Relaxed crystal structures

FeScSb2O6 (Immm), relaxed in r2SCAN+U+rVV10:
{"group": "Immm", "cell": {"a": 6.346, "b": 6.691, "c": 6.796}, "sites": [["Fe", "2a", 0, 0, 0], ["Sc", "2b", 0, 0.5, 0.5], ["Sb", "4f", 0.2395, 0.5, 0], ["O", "4j", 0.5, 0, 0.3085], ["O", "8n", 0.227, 0.1859, 0]]}

FeScSb2O6 (P21/c), relaxed in r2SCAN+U+rVV10:
{"group": "P2_1/n", "cell": {"a": 5.327, "b": 5.89, "c": 7.78, "beta": 89.55}, "sites": [["Fe", "2b", 0.5, 0, 0], ["Sc", "2c", 0.5, 0, 0.5], ["Sb", "4e", 0.9858, -0.0228, 0.2474], ["O", "4e", 0.3631, 0.0321, 0.245], ["O", "4e", 0.8369, 0.1801, 0.0548], ["O", "4e", 0.8443, 0.1907, 0.4415]]}

FeScSb2O6 (R3), relaxed in r2SCAN+U+rVV10:
{"group": "R3", "cell": {"a": 5.167, "c": 20.107}, "sites": [["Fe", "3a", 0, 0, 0.3333], ["Sc", "3a", 0, 0, 0.6669], ["Sb", "3a", 0, 0, 0.1031], ["Sb", "3a", 0, 0, 0.8971], ["O", "9b", 0.3291, -0.0106, 0.0559], ["O", "9b", -0.3394, -0.0096, -0.0559]]}

FeScSb2O6 (P-1), relaxed in r2SCAN+U+rVV10:
{"group": "P-1", "cell": {"a": 5.251, "b": 5.252, "c": 24.459, "alpha": 89.47, "beta": 89.44, "gamma": 60.18}, "sites": [["Fe", "2i", 0.1586, 0.1676, 0.4887], ["Fe", "2i", 0.1756, 0.1776, 0.602], ["Sc", "2i", 0.1614, 0.1631, 0.1366], ["Sc", "2i", 0.495, 0.4966, 0.1367], ["Sb", "2i", 0.1545, 0.1594, 0.3227], ["Sb", "2i", 0.1688, 0.1681, 0.9483], ["Sb", "2i", 0.1747, 0.1723, 0.7783], ["Sb", "2i", 0.4868, 0.4927, 0.4124], ["O", "2i", 0.1494, 0.8036, 0.451], ["O", "2i", 0.1563, 0.8283, 0.183], ["O", "2i", 0.1588, 0.5023, 0.0904], ["O", "2i", 0.1709, 0.8392, 0.9096], ["O", "2i", 0.173, 0.5008, 0.817], ["O", "2i", 0.192, 0.472, 0.36], ["O", "2i", 0.1957, 0.8129, 0.6398], ["O", "2i", 0.1991, 0.4793, 0.5515], ["O", "2i", 0.4684, 0.8061, 0.3586], ["O", "2i", 0.4885, 0.8448, 0.5489], ["O", "2i", 0.4978, 0.1575, 0.183], ["O", "2i", 0.4998, 0.1689, 0.9096]]}

FeScSb2O6 (P1), relaxed in r2SCAN+U+rVV10:
{"group": "P1", "cell": {"a": 6.128, "b": 8.201, "c": 8.516, "alpha": 88.69, "beta": 88.84, "gamma": 88.33}, "sites": [["Fe", "1a", 0, 0, 0], ["Fe", "1a", 0.0099, 0.7002, 0.3238], ["Fe", "1a", 0.7579, 0.8465, 0.6533], ["Sc", "1a", 0.2324, 0.3449, 0.1623], ["Sc", "1a", 0.2488, 0.8562, 0.6597], ["Sc", "1a", 0.7401, 0.356, 0.1595], ["Sb", "1a", 0.023, 0.4793, 0.7944], ["Sb", "1a", 0.4871, 0.68, 0.9812], ["Sb", "1a", 0.4919, 0.5333, 0.4941], ["Sb", "1a", 0.5037, 0.0056, 0.3394], ["Sb", "1a", 0.5101, 0.1548, 0.8469], ["Sb", "1a", 0.9784, 0.2183, 0.4965], ["O", "1a", 0.0028, 0.7167, 0.755], ["O", "1a", 0.016, 0.845, 0.1561], ["O", "1a", 0.2364, 0.434, 0.611], ["O", "1a", 0.2394, 0.1734, 0.354], ["O", "1a", 0.2547, 0.5057, 0.9578], ["O", "1a", 0.263, 0.9989, 0.8646], ["O", "1a", 0.2778, 0.7228, 0.45], ["O", "1a", 0.4688, 0.4795, 0.2631], ["O", "1a", 0.4955, 0.2027, 0.074], ["O", "1a", 0.5071, 0.9977, 0.5746], ["O", "1a", 0.5107, 0.7118, 0.7468], ["O", "1a", 0.7282, 0.5224, 0.9798], ["O", "1a", 0.7397, 0.1704, 0.3416], ["O", "1a", 0.7412, 0.9806, 0.8694], ["O", "1a", 0.7609, 0.7469, 0.45], ["O", "1a", 0.9829, 0.4719, 0.2771], ["O", "1a", 0.9912, 0.2224, 0.053], ["O", "1a", 0.9951, 0.9908, 0.5745]]}

Fe2Sc2Sb2O9 (Pbam), relaxed in r2SCAN+U+rVV10:
{"group": "Pbam", "cell": {"a": 8.195, "b": 8.421, "c": 6.173}, "sites": [["Sb", "4g", 0.1927, 0.1866, 0], ["Sc", "4f", 0.5, 0, 0.2572], ["Fe", "4h", 0.3532, 0.3379, 0.5], ["O", "2b", 0, 0, 0.5], ["O", "8i", 0.3582, 0.2097, 0.2371], ["O", "4h", 0.1334, 0.3998, 0.5], ["O", "4g", 0.1492, 0.421, 0]]}

FeScSb2O6 (P21/c), relaxed in r2SCAN+U+rVV10:
{"group": "P2_1/c", "cell": {"a": 39.863, "b": 5.132, "c": 5.473, "beta": 91.82}, "sites": [["Fe", "4e", 0.0268, -0.0055, 0.6981], ["Fe", "4e", 0.065, 0.0041, 0.2564], ["Sc", "4e", 0.1198, 0.508, 0.1587], ["Sc", "4e", 0.1623, 0.4896, 0.7254], ["Sb", "4e", 0.2296, 0.9611, 0.6128], ["Sb", "4e", 0.3057, 0.551, 0.6355], ["Sb", "4e", 0.3843, 0.4503, 0.2902], ["Sb", "4e", 0.4607, 0.0495, 0.3087], ["O", "4e", 0.0174, 0.8497, 0.3352], ["O", "4e", 0.0464, 0.3046, 0.4742], ["O", "4e", 0.0728, 0.8388, 0.6094], ["O", "4e", 0.1113, 0.357, 0.7937], ["O", "4e", 0.1415, 0.802, 0.9429], ["O", "4e", 0.1723, 0.3602, 0.0815], ["O", "4e", 0.2104, 0.8509, 0.276], ["O", "4e", 0.2679, 0.7563, 0.4711], ["O", "4e", 0.3273, 0.6549, 0.3193], ["O", "4e", 0.3628, 0.3458, 0.6068], ["O", "4e", 0.4225, 0.2495, 0.4541], ["O", "4e", 0.482, 0.1538, 0.6354]]}

FeScSb2O6 (Pcc2), relaxed in r2SCAN+U+rVV10:
{"group": "Pcc2", "cell": {"a": 19.673, "b": 5.124, "c": 5.464}, "sites": [["Fe", "4e", 0.2098, 0.7429, 0.222], ["Sc", "4e", 0.2855, 0.7415, 0.7772], ["Sb", "4e", 0.0764, 0.209, 0.3525], ["Sb", "4e", 0.4235, 0.2093, 0.6489], ["O", "4e", 0.2438, 0.0531, -0.0059], ["O", "4e", 0.3091, 0.6169, 0.1393], ["O", "4e", 0.3835, 0.1018, 0.3155], ["O", "4e", 0.1889, 0.5867, 0.8845], ["O", "4e", 0.1161, 0.1057, 0.6872], ["O", "2a", 0, 0, 0.5103], ["O", "2c", 0.5, 0, 0.4926]]}

FeScSb2O6 (P-1), relaxed in r2SCAN+U+rVV10:
{"group": "P-1", "cell": {"a": 39.981, "b": 5.16, "c": 5.46, "alpha": 90.22, "beta": 92.2, "gamma": 89.88}, "sites": [["Fe", "2i", 0.0276, -0.0018, 0.6983], ["Sc", "2i", 0.0271, 0.4975, 0.2065], ["Sc", "2i", 0.0684, -0.0021, 0.2632], ["Fe", "2i", 0.0682, 0.4957, 0.7731], ["Fe", "2i", 0.124, 0.4994, 0.1732], ["Sc", "2i", 0.1225, 0.9894, 0.6755], ["Sc", "2i", 0.1642, 0.4896, 0.7465], ["Fe", "2i", 0.1617, 0.0097, 0.2356], ["Sb", "2i", 0.2254, 0.9882, 0.6187], ["Sb", "2i", 0.2346, 0.5765, 0.1356], ["Sb", "2i", 0.3043, 0.579, 0.6309], ["Sb", "2i", 0.3085, 0.9794, 0.1317], ["Sb", "2i", 0.3857, 0.4433, 0.2881], ["Sb", "2i", 0.3835, 0.0429, 0.7819], ["Sb", "2i", 0.4618, 0.0405, 0.305], ["Sb", "2i", 0.4599, 0.4395, 0.8071], ["O", "2i", 0.0182, 0.8585, 0.3427], ["O", "2i", 0.0197, 0.6572, 0.8424], ["O", "2i", 0.0486, 0.299, 0.4937], ["O", "2i", 0.047, 0.1964, 0.9767], ["O", "2i", 0.0759, 0.8382, 0.6281], ["O", "2i", 0.0776, 0.6376, 0.1278], ["O", "2i", 0.1138, 0.3528, 0.8104], ["O", "2i", 0.1153, 0.1547, 0.3149], ["O", "2i", 0.1437, 0.7981, 0.9649], ["O", "2i", 0.1432, 0.6935, 0.4526], ["O", "2i", 0.1706, 0.3371, 0.0926], ["O", "2i", 0.1751, 0.1332, 0.5915], ["O", "2i", 0.2093, 0.8751, 0.275], ["O", "2i", 0.2108, 0.6695, 0.7922], ["O", "2i", 0.2647, 0.754, 0.4623], ["O", "2i", 0.2714, 0.7554, 0.9708], ["O", "2i", 0.3278, 0.6855, 0.3226], ["O", "2i", 0.3273, 0.8771, 0.8063], ["O", "2i", 0.3637, 0.34, 0.5985], ["O", "2i", 0.3633, 0.148, 0.1051], ["O", "2i", 0.424, 0.2482, 0.4508], ["O", "2i", 0.4216, 0.2466, 0.9509], ["O", "2i", 0.4822, 0.1441, 0.6373], ["O", "2i", 0.4821, 0.3356, 0.1315]]}

FeScSb2O6 (Pc), relaxed in r2SCAN+U+rVV10:
{"group": "Pc", "cell": {"a": 39.815, "b": 5.138, "c": 5.457, "beta": 91.85}, "sites": [["Fe", "2a", 0.0272, 0.7496, 0.6974], ["Sc", "2a", 0.0684, 0.7527, 0.2622], ["Fe", "2a", 0.1233, 0.259, 0.1661], ["Sc", "2a", 0.163, 0.2336, 0.7305], ["Sc", "2a", 0.9724, 0.7501, 0.2943], ["Fe", "2a", 0.9313, 0.7478, 0.7297], ["Sc", "2a", 0.8763, 0.2413, 0.8254], ["Fe", "2a", 0.837, 0.2664, 0.2625], ["Sb", "2a", 0.2307, 0.7097, 0.6165], ["Sb", "2a", 0.3067, 0.3002, 0.6331], ["Sb", "2a", 0.3854, 0.2004, 0.287], ["Sb", "2a", 0.4619, 0.7996, 0.3047], ["Sb", "2a", 0.7717, 0.7912, 0.3762], ["Sb", "2a", 0.6957, 0.1996, 0.3612], ["Sb", "2a", 0.6171, 0.2997, 0.707], ["Sb", "2a", 0.5406, 0.7006, 0.6881], ["O", "2a", 0.0196, 0.5873, 0.3487], ["O", "2a", 0.0454, 0.0511, 0.476], ["O", "2a", 0.0771, 0.6139, 0.6306], ["O", "2a", 0.1153, 0.0808, 0.8184], ["O", "2a", 0.1412, 0.5503, 0.9467], ["O", "2a", 0.1746, 0.1197, 0.0937], ["O", "2a", 0.2109, 0.6013, 0.2777], ["O", "2a", 0.2685, 0.5008, 0.4679], ["O", "2a", 0.3281, 0.4033, 0.3153], ["O", "2a", 0.364, 0.0966, 0.6045], ["O", "2a", 0.4237, 0.0001, 0.4513], ["O", "2a", 0.4833, 0.9034, 0.6323], ["O", "2a", 0.9813, 0.8837, 0.6642], ["O", "2a", 0.9495, 0.4494, 0.5088], ["O", "2a", 0.9238, 0.9149, 0.3823], ["O", "2a", 0.8854, 0.3882, 0.1953], ["O", "2a", 0.8543, 0.9449, 0.0351], ["O", "2a", 0.8272, 0.4073, 0.9211], ["O", "2a", 0.7911, 0.8918, 0.7176], ["O", "2a", 0.7336, 0.9944, 0.5259], ["O", "2a", 0.6742, 0.0956, 0.6784], ["O", "2a", 0.6385, 0.4037, 0.3896], ["O", "2a", 0.5789, 0.5005, 0.5419], ["O", "2a", 0.5192, 0.5966, 0.3604]]}

FeScSb2O6 (P21/c), relaxed in r2SCAN+U+rVV10:
{"group": "P2_1/c", "cell": {"a": 5.083, "b": 7.239, "c": 14.929, "beta": 98.35}, "sites": [["Fe", "4e", 0.0076, 0.0692, 0.155], ["Sc", "4e", 0.4711, 0.6902, 0.764], ["Sb", "4e", 0.0077, 0.0731, 0.367], ["Sb", "4e", 0.4865, 0.7217, 0.4837], ["O", "4e", 0.1816, 0.6651, 0.6556], ["O", "4e", 0.2125, 0.6956, 0.8625], ["O", "4e", 0.2437, 0.5164, 0.2457], ["O", "4e", 0.2595, 0.1227, 0.2802], ["O", "4e", 0.2749, 0.006, 0.949], ["O", "4e", 0.2848, 0.2232, 0.1113]]}
